Relaxed structures from a DFT study of the Rh adatom on Rh/Si-terminated B20 RhSi(100)

They can include metastable forms and reference structures, such as a clean host or a free molecule. Learned potentials proposed many of the starting structures, and made any amorphous part.

The clean face (8 Rh and 8 Si atoms), relaxed in r2SCAN with the first 6 atoms held:
16
Lattice="4.6829 0 0 0 4.6829 0 0 0 23" pbc="T T F"
Rh 0.715 0.715 6.5
Si 1.602 3.081 6.525
Si 3.081 0.74 7.387
Rh 3.968 3.056 7.412
Rh 1.627 3.968 8.841
Si 0.74 1.602 8.867
Rh 3.05 1.616 9.724
Si 3.95 3.953 9.678
Rh 0.716 0.752 11.184
Si 1.603 3.104 11.202
Rh 3.962 3.098 12.011
Si 3.081 0.758 12.059
Rh 1.589 3.976 13.483
Si 0.787 1.611 13.619
Rh 3.14 1.643 14.287
Si 3.918 4.048 14.254

A slab (40 Rh and 40 Si atoms), relaxed in r2SCAN with the first 30 atoms held:
80
Lattice="4.6829 -9.3657 0 9.3657 4.6829 0 0 0 23" pbc="T T F"
Rh 5.397 -8.651 6.5
Si 6.285 -6.284 6.525
Rh 5.397 -3.968 6.5
Rh 10.08 -3.968 6.5
Si 1.602 -1.602 6.525
Si 6.285 -1.602 6.525
Si 10.967 -1.602 6.525
Rh 5.397 0.715 6.5
Rh 10.08 0.715 6.5
Si 6.285 3.081 6.525
Rh 3.968 -6.31 7.412
Rh 8.651 -6.31 7.412
Si 3.081 -3.943 7.387
Si 7.764 -3.943 7.387
Si 12.447 -3.943 7.387
Rh 3.968 -1.627 7.412
Rh 8.651 -1.627 7.412
Si 3.081 0.74 7.387
Si 7.764 0.74 7.387
Rh 8.651 3.056 7.412
Rh 6.31 -5.397 8.841
Rh 10.992 -5.397 8.841
Rh 1.627 -0.715 8.841
Rh 6.31 -0.715 8.841
Rh 10.992 -0.715 8.841
Si 5.423 -7.764 8.867
Si 5.423 -3.081 8.867
Si 10.105 -3.081 8.867
Si 5.423 1.602 8.867
Si 10.105 1.602 8.867
Rh 7.733 -7.75 9.724
Si 3.95 -5.413 9.678
Si 8.633 -5.413 9.678
Rh 3.05 -3.067 9.724
Rh 7.733 -3.067 9.724
Rh 12.416 -3.067 9.724
Si 3.95 -0.731 9.678
Si 8.633 -0.731 9.678
Rh 7.733 1.616 9.724
Si 8.633 3.952 9.678
Rh 5.4 -8.614 11.183
Si 6.287 -6.262 11.203
Rh 5.4 -3.931 11.183
Rh 10.083 -3.931 11.183
Si 1.604 -1.579 11.203
Si 6.287 -1.579 11.203
Si 10.969 -1.579 11.203
Rh 5.4 0.752 11.183
Rh 10.083 0.752 11.183
Si 6.287 3.104 11.203
Rh 3.964 -6.267 12.011
Rh 8.647 -6.267 12.011
Rh 3.964 -1.584 12.011
Rh 8.647 -1.584 12.011
Rh 8.647 3.099 12.011
Si 3.082 -3.924 12.06
Si 7.764 -3.924 12.06
Si 12.447 -3.924 12.06
Si 3.082 0.759 12.06
Si 7.764 0.759 12.06
Rh 6.272 -5.39 13.483
Rh 10.955 -5.39 13.483
Rh 1.59 -0.707 13.483
Rh 6.272 -0.707 13.483
Rh 10.955 -0.707 13.483
Si 5.471 -7.754 13.619
Si 5.471 -3.071 13.619
Si 10.154 -3.071 13.619
Si 5.471 1.612 13.619
Si 10.154 1.612 13.619
Rh 7.825 -7.721 14.287
Si 3.919 -5.318 14.254
Si 8.602 -5.317 14.254
Rh 3.142 -3.038 14.287
Rh 7.825 -3.038 14.287
Rh 12.508 -3.038 14.287
Si 3.919 -0.635 14.254
Si 8.602 -0.635 14.254
Rh 7.825 1.645 14.287
Si 8.602 4.048 14.254

A slab (41 Rh and 40 Si atoms), relaxed in r2SCAN with the first 30 atoms held:
81
Lattice="4.6829 -9.3657 0 9.3657 4.6829 0 0 0 23" pbc="T T F"
Rh 5.397 -8.651 6.5
Si 6.285 -6.284 6.525
Rh 5.397 -3.968 6.5
Rh 10.08 -3.968 6.5
Si 1.602 -1.602 6.525
Si 6.285 -1.602 6.525
Si 10.967 -1.602 6.525
Rh 5.397 0.715 6.5
Rh 10.08 0.715 6.5
Si 6.285 3.081 6.525
Rh 3.968 -6.31 7.412
Rh 8.651 -6.31 7.412
Si 3.081 -3.943 7.387
Si 7.764 -3.943 7.387
Si 12.447 -3.943 7.387
Rh 3.968 -1.627 7.412
Rh 8.651 -1.627 7.412
Si 3.081 0.74 7.387
Si 7.764 0.74 7.387
Rh 8.651 3.056 7.412
Rh 6.31 -5.397 8.841
Rh 10.992 -5.397 8.841
Rh 1.627 -0.715 8.841
Rh 6.31 -0.715 8.841
Rh 10.992 -0.715 8.841
Si 5.423 -7.764 8.867
Si 5.423 -3.081 8.867
Si 10.105 -3.081 8.867
Si 5.423 1.602 8.867
Si 10.105 1.602 8.867
Rh 7.729 -7.753 9.73
Si 3.949 -5.414 9.675
Si 8.635 -5.416 9.678
Rh 3.048 -3.069 9.722
Rh 7.734 -3.068 9.722
Rh 12.415 -3.067 9.733
Si 3.951 -0.735 9.678
Si 8.633 -0.729 9.674
Rh 7.731 1.628 9.73
Si 8.633 3.951 9.695
Rh 5.377 -8.601 11.204
Si 6.284 -6.252 11.195
Rh 5.405 -3.938 11.175
Rh 10.086 -3.942 11.189
Si 1.583 -1.593 11.185
Si 6.29 -1.581 11.198
Si 10.968 -1.574 11.197
Rh 5.407 0.754 11.176
Rh 10.068 0.761 11.175
Si 6.287 3.107 11.211
Rh 3.952 -6.254 12.014
Rh 8.642 -6.279 12.008
Rh 3.989 -1.598 11.996
Rh 8.653 -1.593 12
Si 3.087 -3.911 12.061
Si 7.768 -3.93 12.056
Si 12.441 -3.922 12.107
Si 3.103 0.763 12.051
Si 7.763 0.753 12.058
Rh 8.635 3.103 12.059
Rh 1.688 -0.704 13.403
Si 5.474 -7.675 13.546
Rh 6.279 -5.38 13.483
Rh 10.924 -5.413 13.501
Rh 6.272 -0.716 13.48
Rh 10.95 -0.672 13.461
Si 5.462 -3.075 13.635
Si 10.143 -3.066 13.613
Si 5.443 1.585 13.631
Si 10.139 1.63 13.624
Rh 7.823 -7.735 14.31
Si 3.903 -5.329 14.285
Si 8.595 -5.337 14.272
Rh 3.144 -3.047 14.295
Rh 7.829 -3.048 14.283
Rh 12.407 -2.997 14.312
Si 3.938 -0.66 14.266
Si 8.608 -0.664 14.252
Rh 7.791 1.596 14.3
Si 8.482 3.925 14.393
Rh 5.224 -8.789 15.492

A slab (41 Rh and 40 Si atoms), relaxed in r2SCAN with the first 30 atoms held:
81
Lattice="4.6829 -9.3657 0 9.3657 4.6829 0 0 0 23" pbc="T T F"
Rh 5.397 -8.651 6.5
Si 6.285 -6.284 6.525
Rh 5.397 -3.968 6.5
Rh 10.08 -3.968 6.5
Si 1.602 -1.602 6.525
Si 6.285 -1.602 6.525
Si 10.967 -1.602 6.525
Rh 5.397 0.715 6.5
Rh 10.08 0.715 6.5
Si 6.285 3.081 6.525
Rh 3.968 -6.31 7.412
Rh 8.651 -6.31 7.412
Si 3.081 -3.943 7.387
Si 7.764 -3.943 7.387
Si 12.447 -3.943 7.387
Rh 3.968 -1.627 7.412
Rh 8.651 -1.627 7.412
Si 3.081 0.74 7.387
Si 7.764 0.74 7.387
Rh 8.651 3.056 7.412
Rh 6.31 -5.397 8.841
Rh 10.992 -5.397 8.841
Rh 1.627 -0.715 8.841
Rh 6.31 -0.715 8.841
Rh 10.992 -0.715 8.841
Si 5.423 -7.764 8.867
Si 5.423 -3.081 8.867
Si 10.105 -3.081 8.867
Si 5.423 1.602 8.867
Si 10.105 1.602 8.867
Rh 7.727 -7.754 9.724
Si 3.947 -5.422 9.688
Si 8.631 -5.418 9.68
Rh 3.042 -3.062 9.724
Rh 7.733 -3.066 9.728
Rh 12.416 -3.059 9.737
Si 3.948 -0.733 9.676
Si 8.636 -0.729 9.677
Rh 7.734 1.613 9.72
Si 8.634 3.951 9.681
Rh 5.391 -8.613 11.195
Si 6.277 -6.255 11.193
Rh 5.359 -3.922 11.157
Rh 10.081 -3.93 11.179
Si 1.597 -1.584 11.204
Si 6.276 -1.584 11.204
Si 10.982 -1.574 11.226
Rh 5.402 0.737 11.172
Rh 10.088 0.746 11.185
Si 6.284 3.097 11.188
Rh 8.66 -6.285 11.997
Rh 3.95 -1.578 12.016
Rh 8.646 -1.575 12.007
Rh 8.64 3.08 12.006
Rh 3.966 -6.272 12.06
Si 3.082 -3.928 12.078
Si 7.786 -3.902 12.056
Si 12.43 -3.936 12.07
Si 3.086 0.767 12.066
Si 7.762 0.753 12.054
Rh 6.333 -5.284 13.401
Rh 10.939 -5.423 13.462
Rh 1.578 -0.711 13.479
Rh 6.257 -0.706 13.484
Rh 10.963 -0.705 13.506
Si 5.435 -7.816 13.586
Si 5.457 -3.054 13.632
Si 10.158 -3.091 13.617
Si 5.432 1.601 13.606
Si 10.129 1.602 13.641
Rh 7.801 -7.699 14.306
Si 8.613 -5.315 14.264
Rh 12.441 -3.132 14.328
Rh 3.124 -3.029 14.293
Rh 7.86 -3.007 14.302
Si 3.903 -0.623 14.258
Si 8.601 -0.632 14.258
Rh 7.795 1.624 14.289
Si 8.575 3.984 14.281
Si 3.908 -5.296 14.363
Rh 5.293 -6.669 15.519

A slab (41 Rh and 40 Si atoms), relaxed in r2SCAN with the first 30 atoms held:
81
Lattice="4.6829 -9.3657 0 9.3657 4.6829 0 0 0 23" pbc="T T F"
Rh 5.397 -8.651 6.5
Si 6.285 -6.284 6.525
Rh 5.397 -3.968 6.5
Rh 10.08 -3.968 6.5
Si 1.602 -1.602 6.525
Si 6.285 -1.602 6.525
Si 10.967 -1.602 6.525
Rh 5.397 0.715 6.5
Rh 10.08 0.715 6.5
Si 6.285 3.081 6.525
Rh 3.968 -6.31 7.412
Rh 8.651 -6.31 7.412
Si 3.081 -3.943 7.387
Si 7.764 -3.943 7.387
Si 12.447 -3.943 7.387
Rh 3.968 -1.627 7.412
Rh 8.651 -1.627 7.412
Si 3.081 0.74 7.387
Si 7.764 0.74 7.387
Rh 8.651 3.056 7.412
Rh 6.31 -5.397 8.841
Rh 10.992 -5.397 8.841
Rh 1.627 -0.715 8.841
Rh 6.31 -0.715 8.841
Rh 10.992 -0.715 8.841
Si 5.423 -7.764 8.867
Si 5.423 -3.081 8.867
Si 10.105 -3.081 8.867
Si 5.423 1.602 8.867
Si 10.105 1.602 8.867
Rh 7.734 -7.739 9.734
Si 3.949 -5.413 9.675
Si 8.633 -5.413 9.684
Rh 3.047 -3.064 9.728
Rh 7.728 -3.068 9.728
Rh 12.419 -3.069 9.723
Si 3.949 -0.726 9.677
Si 8.632 -0.736 9.678
Rh 7.734 1.61 9.72
Si 8.634 3.95 9.677
Rh 5.406 -8.612 11.19
Si 6.294 -6.256 11.207
Rh 5.392 -3.933 11.183
Rh 10.079 -3.93 11.174
Si 1.6 -1.583 11.199
Si 6.279 -1.583 11.2
Si 10.96 -1.583 11.202
Rh 10.073 0.738 11.185
Rh 5.396 0.752 11.185
Si 6.289 3.096 11.191
Rh 3.955 -6.269 12.002
Rh 3.959 -1.584 12.011
Rh 8.634 -1.601 12.026
Rh 8.645 3.085 12.003
Rh 8.658 -6.253 12.052
Si 3.073 -3.928 12.057
Si 7.759 -3.935 12.069
Si 12.456 -3.915 12.05
Si 7.758 0.749 12.06
Si 3.081 0.764 12.071
Rh 6.226 -5.385 13.493
Rh 11.007 -5.373 13.459
Rh 1.577 -0.731 13.48
Rh 6.254 -0.714 13.483
Rh 10.942 -0.713 13.487
Si 5.444 -7.788 13.617
Si 5.441 -3.077 13.628
Si 10.143 -3.059 13.629
Si 5.443 1.6 13.621
Si 10.126 1.599 13.628
Rh 7.776 -7.735 14.304
Si 3.906 -5.316 14.254
Si 8.795 -5.293 14.295
Rh 3.122 -3.04 14.28
Rh 7.792 -3.046 14.306
Rh 12.513 -3.036 14.294
Si 8.585 -0.667 14.272
Si 3.904 -0.617 14.253
Rh 7.806 1.626 14.285
Si 8.618 4.03 14.254
Rh 7.333 -5.345 15.879

A slab (41 Rh and 40 Si atoms), relaxed in r2SCAN with the first 30 atoms held:
81
Lattice="4.6829 -9.3657 0 9.3657 4.6829 0 0 0 23" pbc="T T F"
Rh 5.397 -8.651 6.5
Si 6.285 -6.284 6.525
Rh 5.397 -3.968 6.5
Rh 10.08 -3.968 6.5
Si 1.602 -1.602 6.525
Si 6.285 -1.602 6.525
Si 10.967 -1.602 6.525
Rh 5.397 0.715 6.5
Rh 10.08 0.715 6.5
Si 6.285 3.081 6.525
Rh 3.968 -6.31 7.412
Rh 8.651 -6.31 7.412
Si 3.081 -3.943 7.387
Si 7.764 -3.943 7.387
Si 12.447 -3.943 7.387
Rh 3.968 -1.627 7.412
Rh 8.651 -1.627 7.412
Si 3.081 0.74 7.387
Si 7.764 0.74 7.387
Rh 8.651 3.056 7.412
Rh 6.31 -5.397 8.841
Rh 10.992 -5.397 8.841
Rh 1.627 -0.715 8.841
Rh 6.31 -0.715 8.841
Rh 10.992 -0.715 8.841
Si 5.423 -7.764 8.867
Si 5.423 -3.081 8.867
Si 10.105 -3.081 8.867
Si 5.423 1.602 8.867
Si 10.105 1.602 8.867
Rh 7.728 -7.75 9.723
Si 3.945 -5.423 9.689
Si 8.627 -5.423 9.69
Rh 3.037 -3.056 9.723
Rh 7.736 -3.067 9.726
Rh 12.406 -3.053 9.739
Si 3.945 -0.729 9.68
Si 8.635 -0.728 9.676
Rh 7.731 1.621 9.725
Si 8.627 3.954 9.684
Rh 5.366 -8.634 11.145
Rh 5.348 -3.916 11.141
Si 6.24 -6.288 11.207
Rh 10.09 -3.935 11.188
Si 1.586 -1.579 11.199
Si 6.266 -1.582 11.197
Si 10.973 -1.579 11.22
Rh 5.391 0.738 11.174
Rh 10.082 0.742 11.184
Si 6.29 3.105 11.2
Rh 8.666 -6.302 12.018
Rh 3.951 -6.246 12.038
Rh 3.932 -1.581 12.017
Rh 8.633 -1.582 12.005
Si 7.755 0.748 12.048
Rh 8.651 3.075 12.031
Si 3.075 -3.926 12.076
Si 7.808 -3.904 12.05
Si 12.492 -3.895 12.119
Si 3.022 0.783 12.067
Rh 6.346 -5.233 13.359
Rh 10.945 -5.397 13.474
Rh 1.615 -0.727 13.512
Rh 6.257 -0.711 13.479
Rh 10.957 -0.723 13.494
Si 10.155 -3.085 13.611
Si 5.461 -3.047 13.608
Si 5.421 1.608 13.622
Si 10.132 1.585 13.657
Si 3.938 -0.629 14.242
Rh 7.773 -7.708 14.311
Si 3.9 -5.328 14.322
Si 8.591 -5.35 14.297
Rh 3.145 -3.052 14.302
Rh 7.872 -3.011 14.319
Si 8.599 -0.647 14.261
Rh 7.775 1.602 14.289
Si 8.53 3.924 14.3
Rh 12.468 -3.049 14.359
Si 5.399 -8.244 14.528
Rh 5.48 -6.342 15.602

A slab (41 Rh and 40 Si atoms), relaxed in r2SCAN with the first 30 atoms held:
81
Lattice="4.6829 -9.3657 0 9.3657 4.6829 0 0 0 23" pbc="T T F"
Rh 5.397 -8.651 6.5
Si 6.285 -6.284 6.525
Rh 5.397 -3.968 6.5
Rh 10.08 -3.968 6.5
Si 1.602 -1.602 6.525
Si 6.285 -1.602 6.525
Si 10.967 -1.602 6.525
Rh 5.397 0.715 6.5
Rh 10.08 0.715 6.5
Si 6.285 3.081 6.525
Rh 3.968 -6.31 7.412
Rh 8.651 -6.31 7.412
Si 3.081 -3.943 7.387
Si 7.764 -3.943 7.387
Si 12.447 -3.943 7.387
Rh 3.968 -1.627 7.412
Rh 8.651 -1.627 7.412
Si 3.081 0.74 7.387
Si 7.764 0.74 7.387
Rh 8.651 3.056 7.412
Rh 6.31 -5.397 8.841
Rh 10.992 -5.397 8.841
Rh 1.627 -0.715 8.841
Rh 6.31 -0.715 8.841
Rh 10.992 -0.715 8.841
Si 5.423 -7.764 8.867
Si 5.423 -3.081 8.867
Si 10.105 -3.081 8.867
Si 5.423 1.602 8.867
Si 10.105 1.602 8.867
Rh 7.73 -7.745 9.725
Si 3.951 -5.416 9.686
Si 8.628 -5.41 9.682
Rh 3.05 -3.059 9.729
Rh 7.728 -3.063 9.726
Rh 12.398 -3.048 9.736
Si 3.948 -0.73 9.693
Si 8.632 -0.734 9.68
Rh 7.728 1.609 9.72
Si 8.621 3.952 9.676
Rh 5.356 -8.634 11.115
Si 6.254 -6.29 11.226
Rh 5.384 -3.921 11.178
Rh 10.075 -3.934 11.19
Si 1.595 -1.584 11.172
Si 6.271 -1.568 11.214
Si 10.96 -1.591 11.216
Rh 10.084 0.736 11.185
Rh 5.388 0.755 11.182
Si 6.288 3.117 11.197
Rh 3.961 -6.256 12.011
Rh 8.657 -6.261 12.025
Rh 8.626 -1.586 12.017
Rh 8.635 3.076 11.995
Si 3.076 -3.916 12.062
Si 7.758 -3.92 12.062
Si 12.506 -3.88 12.119
Rh 3.962 -1.574 12.05
Si 7.746 0.75 12.052
Si 3.021 0.79 12.069
Rh 1.578 -0.743 13.433
Rh 10.989 -5.356 13.476
Rh 6.28 -5.336 13.452
Rh 6.252 -0.693 13.512
Rh 10.964 -0.746 13.491
Si 5.445 -3.078 13.649
Si 5.473 1.625 13.613
Si 10.122 1.56 13.605
Si 10.174 -3.071 13.665
Si 3.949 -5.305 14.24
Si 8.604 3.984 14.25
Rh 7.813 -7.61 14.277
Si 8.62 -5.29 14.252
Rh 3.1 -3.051 14.296
Rh 7.828 -3.03 14.3
Si 8.595 -0.653 14.259
Si 3.914 -0.624 14.329
Rh 7.815 1.632 14.295
Rh 12.608 -3.019 14.375
Si 5.554 -8.208 14.754
Rh 2.321 -0.241 15.96

A slab (41 Rh and 40 Si atoms), relaxed in r2SCAN with the first 30 atoms held:
81
Lattice="4.6829 -9.3657 0 9.3657 4.6829 0 0 0 23" pbc="T T F"
Rh 5.397 -8.651 6.5
Si 6.285 -6.284 6.525
Rh 5.397 -3.968 6.5
Rh 10.08 -3.968 6.5
Si 1.602 -1.602 6.525
Si 6.285 -1.602 6.525
Si 10.967 -1.602 6.525
Rh 5.397 0.715 6.5
Rh 10.08 0.715 6.5
Si 6.285 3.081 6.525
Rh 3.968 -6.31 7.412
Rh 8.651 -6.31 7.412
Si 3.081 -3.943 7.387
Si 7.764 -3.943 7.387
Si 12.447 -3.943 7.387
Rh 3.968 -1.627 7.412
Rh 8.651 -1.627 7.412
Si 3.081 0.74 7.387
Si 7.764 0.74 7.387
Rh 8.651 3.056 7.412
Rh 6.31 -5.397 8.841
Rh 10.992 -5.397 8.841
Rh 1.627 -0.715 8.841
Rh 6.31 -0.715 8.841
Rh 10.992 -0.715 8.841
Si 5.423 -7.764 8.867
Si 5.423 -3.081 8.867
Si 10.105 -3.081 8.867
Si 5.423 1.602 8.867
Si 10.105 1.602 8.867
Rh 7.727 -7.754 9.724
Si 3.947 -5.422 9.688
Si 8.631 -5.418 9.68
Rh 3.041 -3.061 9.724
Rh 7.734 -3.066 9.728
Rh 12.416 -3.059 9.737
Si 3.948 -0.733 9.676
Si 8.636 -0.729 9.677
Rh 7.734 1.613 9.72
Si 8.634 3.951 9.681
Rh 5.391 -8.613 11.196
Si 6.277 -6.254 11.193
Rh 5.359 -3.922 11.157
Rh 10.082 -3.929 11.179
Si 1.597 -1.584 11.204
Si 6.276 -1.584 11.204
Si 10.982 -1.574 11.226
Rh 5.402 0.738 11.172
Rh 10.088 0.746 11.185
Si 6.284 3.097 11.188
Rh 8.661 -6.285 11.997
Rh 3.95 -1.578 12.016
Rh 8.646 -1.575 12.008
Rh 8.64 3.081 12.006
Rh 3.966 -6.272 12.06
Si 3.082 -3.928 12.078
Si 7.787 -3.902 12.056
Si 12.431 -3.935 12.07
Si 3.086 0.768 12.066
Si 7.762 0.753 12.054
Rh 6.334 -5.283 13.401
Rh 10.939 -5.422 13.462
Rh 1.579 -0.711 13.479
Rh 6.258 -0.706 13.484
Rh 10.964 -0.705 13.506
Si 5.436 -7.815 13.585
Si 5.458 -3.054 13.632
Si 10.158 -3.091 13.618
Si 5.433 1.602 13.606
Si 10.13 1.603 13.641
Rh 7.802 -7.699 14.306
Si 8.614 -5.315 14.265
Rh 12.442 -3.132 14.328
Rh 3.126 -3.029 14.293
Rh 7.861 -3.006 14.302
Si 3.904 -0.623 14.258
Si 8.601 -0.632 14.259
Rh 7.795 1.624 14.289
Si 8.576 3.985 14.281
Si 3.909 -5.297 14.363
Rh 5.295 -6.669 15.519

A slab (41 Rh and 40 Si atoms), relaxed in r2SCAN with the first 30 atoms held:
81
Lattice="4.6829 -9.3657 0 9.3657 4.6829 0 0 0 23" pbc="T T F"
Rh 5.397 -8.651 6.5
Si 6.285 -6.284 6.525
Rh 5.397 -3.968 6.5
Rh 10.08 -3.968 6.5
Si 1.602 -1.602 6.525
Si 6.285 -1.602 6.525
Si 10.967 -1.602 6.525
Rh 5.397 0.715 6.5
Rh 10.08 0.715 6.5
Si 6.285 3.081 6.525
Rh 3.968 -6.31 7.412
Rh 8.651 -6.31 7.412
Si 3.081 -3.943 7.387
Si 7.764 -3.943 7.387
Si 12.447 -3.943 7.387
Rh 3.968 -1.627 7.412
Rh 8.651 -1.627 7.412
Si 3.081 0.74 7.387
Si 7.764 0.74 7.387
Rh 8.651 3.056 7.412
Rh 6.31 -5.397 8.841
Rh 10.992 -5.397 8.841
Rh 1.627 -0.715 8.841
Rh 6.31 -0.715 8.841
Rh 10.992 -0.715 8.841
Si 5.423 -7.764 8.867
Si 5.423 -3.081 8.867
Si 10.105 -3.081 8.867
Si 5.423 1.602 8.867
Si 10.105 1.602 8.867
Rh 7.728 -7.751 9.728
Si 3.949 -5.409 9.677
Si 8.632 -5.419 9.678
Rh 3.051 -3.056 9.734
Rh 7.734 -3.073 9.72
Rh 12.413 -3.064 9.728
Si 3.95 -0.73 9.684
Si 8.634 -0.733 9.677
Rh 7.736 1.613 9.723
Si 8.632 3.953 9.675
Rh 5.393 -8.616 11.184
Si 6.279 -6.265 11.2
Rh 5.396 -3.93 11.185
Rh 10.073 -3.944 11.185
Si 1.611 -1.573 11.207
Si 6.289 -1.587 11.191
Si 10.966 -1.583 11.199
Rh 5.396 0.753 11.174
Rh 10.089 0.753 11.19
Si 6.277 3.1 11.202
Rh 3.959 -6.266 12.011
Rh 8.634 -6.283 12.026
Rh 8.645 -1.597 12.003
Rh 8.638 3.097 12.002
Si 3.081 -3.919 12.071
Si 7.758 -3.934 12.06
Si 12.439 -3.928 12.058
Rh 3.974 -1.57 12.051
Si 3.076 0.749 12.07
Si 7.773 0.768 12.05
Rh 6.254 -5.397 13.483
Rh 10.942 -5.396 13.487
Rh 1.543 -0.702 13.493
Rh 6.323 -0.69 13.459
Rh 10.942 -0.731 13.48
Si 5.442 -7.759 13.627
Si 5.443 -3.083 13.622
Si 10.126 -3.084 13.628
Si 5.46 1.623 13.629
Si 10.127 1.579 13.617
Rh 7.793 -7.729 14.307
Si 3.904 -5.3 14.253
Si 8.585 -5.35 14.272
Rh 3.094 -3.052 14.303
Rh 7.806 -3.057 14.285
Rh 12.488 -3.039 14.28
Si 8.618 -0.653 14.254
Si 4.111 -0.615 14.296
Rh 7.83 1.647 14.294
Si 8.589 4.05 14.254
Rh 2.649 -0.648 15.881

A slab (41 Rh and 40 Si atoms), relaxed in r2SCAN with the first 30 atoms held:
81
Lattice="4.6829 -9.3657 0 9.3657 4.6829 0 0 0 23" pbc="T T F"
Rh 5.397 -8.651 6.5
Si 6.285 -6.284 6.525
Rh 5.397 -3.968 6.5
Rh 10.08 -3.968 6.5
Si 1.602 -1.602 6.525
Si 6.285 -1.602 6.525
Si 10.967 -1.602 6.525
Rh 5.397 0.715 6.5
Rh 10.08 0.715 6.5
Si 6.285 3.081 6.525
Rh 3.968 -6.31 7.412
Rh 8.651 -6.31 7.412
Si 3.081 -3.943 7.387
Si 7.764 -3.943 7.387
Si 12.447 -3.943 7.387
Rh 3.968 -1.627 7.412
Rh 8.651 -1.627 7.412
Si 3.081 0.74 7.387
Si 7.764 0.74 7.387
Rh 8.651 3.056 7.412
Rh 6.31 -5.397 8.841
Rh 10.992 -5.397 8.841
Rh 1.627 -0.715 8.841
Rh 6.31 -0.715 8.841
Rh 10.992 -0.715 8.841
Si 5.423 -7.764 8.867
Si 5.423 -3.081 8.867
Si 10.105 -3.081 8.867
Si 5.423 1.602 8.867
Si 10.105 1.602 8.867
Rh 7.725 -7.752 9.719
Si 3.954 -5.402 9.682
Si 8.628 -5.399 9.676
Rh 3.05 -3.07 9.717
Rh 12.413 -3.056 9.733
Si 8.624 -0.751 9.68
Si 3.957 -0.73 9.67
Rh 7.737 1.604 9.716
Si 8.636 3.948 9.677
Rh 7.716 -3.065 9.751
Rh 5.415 -8.593 11.18
Si 6.283 -6.222 11.211
Rh 5.412 -3.933 11.218
Rh 10.037 -3.939 11.191
Si 1.621 -1.577 11.164
Si 6.275 -1.567 11.229
Si 10.93 -1.609 11.223
Rh 10.083 0.708 11.165
Rh 5.372 0.766 11.166
Si 6.276 3.082 11.182
Rh 8.579 -6.277 11.948
Rh 3.973 -6.243 12.019
Si 12.497 -3.852 12.034
Rh 3.948 -1.598 11.996
Rh 8.601 -1.583 12.021
Rh 8.728 3.04 11.961
Si 3.053 -3.958 12.052
Si 3.082 0.762 12.069
Si 7.745 0.773 12.058
Si 7.796 -3.966 12.236
Rh 11.238 -5.324 13.337
Rh 1.58 -0.746 13.447
Rh 10.865 -0.782 13.502
Rh 6.191 -0.589 13.492
Si 5.458 -7.805 13.62
Si 5.36 -2.976 13.609
Si 10.102 1.557 13.595
Rh 6.171 -5.369 13.653
Si 5.409 1.856 13.65
Si 10.081 -3.227 13.779
Si 8.706 4.05 14.248
Si 3.83 -5.309 14.286
Rh 3.049 -3.076 14.275
Rh 12.56 -3 14.312
Si 3.873 -0.697 14.266
Si 8.527 -0.602 14.273
Rh 3.057 1.518 14.293
Rh 7.825 1.684 14.283
Rh 8.842 -5.29 14.386
Rh 7.601 -2.873 14.377
Si 7.151 -4.75 15.752

A slab (41 Rh and 40 Si atoms), relaxed in r2SCAN with the first 30 atoms held:
81
Lattice="4.6829 -9.3657 0 9.3657 4.6829 0 0 0 23" pbc="T T F"
Rh 5.397 -8.651 6.5
Si 6.285 -6.284 6.525
Rh 5.397 -3.968 6.5
Rh 10.08 -3.968 6.5
Si 1.602 -1.602 6.525
Si 6.285 -1.602 6.525
Si 10.967 -1.602 6.525
Rh 5.397 0.715 6.5
Rh 10.08 0.715 6.5
Si 6.285 3.081 6.525
Rh 3.968 -6.31 7.412
Rh 8.651 -6.31 7.412
Si 3.081 -3.943 7.387
Si 7.764 -3.943 7.387
Si 12.447 -3.943 7.387
Rh 3.968 -1.627 7.412
Rh 8.651 -1.627 7.412
Si 3.081 0.74 7.387
Si 7.764 0.74 7.387
Rh 8.651 3.056 7.412
Rh 6.31 -5.397 8.841
Rh 10.992 -5.397 8.841
Rh 1.627 -0.715 8.841
Rh 6.31 -0.715 8.841
Rh 10.992 -0.715 8.841
Si 5.423 -7.764 8.867
Si 5.423 -3.081 8.867
Si 10.105 -3.081 8.867
Si 5.423 1.602 8.867
Si 10.105 1.602 8.867
Rh 7.738 -7.744 9.725
Si 3.943 -5.424 9.677
Si 8.627 -5.414 9.686
Rh 3.038 -3.055 9.726
Rh 7.73 -3.067 9.73
Rh 12.421 -3.081 9.726
Si 3.953 -0.738 9.685
Si 8.63 -0.736 9.67
Rh 7.742 1.619 9.726
Si 8.643 3.952 9.684
Rh 5.356 -3.918 11.146
Rh 5.422 -8.614 11.213
Si 6.287 -6.268 11.188
Rh 10.07 -3.946 11.172
Si 1.597 -1.58 11.22
Si 6.253 -1.575 11.225
Si 10.954 -1.608 11.191
Rh 10.088 0.736 11.18
Rh 5.425 0.772 11.182
Si 6.292 3.128 11.196
Rh 3.963 -6.309 12
Si 3.078 -3.987 12.044
Rh 3.919 -1.627 12.04
Rh 8.612 -1.586 11.997
Si 3.055 0.7 11.987
Rh 8.658 3.098 12.016
Rh 8.642 -6.288 12.07
Si 7.797 -3.926 12.059
Si 12.447 -3.92 12.073
Si 7.796 0.736 12.06
Rh 6.252 -5.285 13.366
Rh 11.005 -5.334 13.497
Rh 1.607 -0.754 13.531
Rh 10.922 -0.785 13.451
Rh 6.23 -0.69 13.549
Si 5.8 1.753 13.464
Si 5.412 -3.069 13.609
Si 10.165 1.552 13.562
Si 5.459 -7.796 13.717
Si 10.113 -3.093 13.691
Rh 3.811 1.023 14.156
Si 3.944 -5.442 14.289
Si 8.484 -5.377 14.349
Rh 3.051 -3.252 14.332
Rh 12.516 -3.057 14.341
Rh 7.789 -3.043 14.291
Si 8.588 -0.702 14.281
Si 8.65 4.048 14.293
Rh 7.943 1.64 14.354
Si 3.983 -1.175 14.542
Rh 6.849 -6.886 15.322
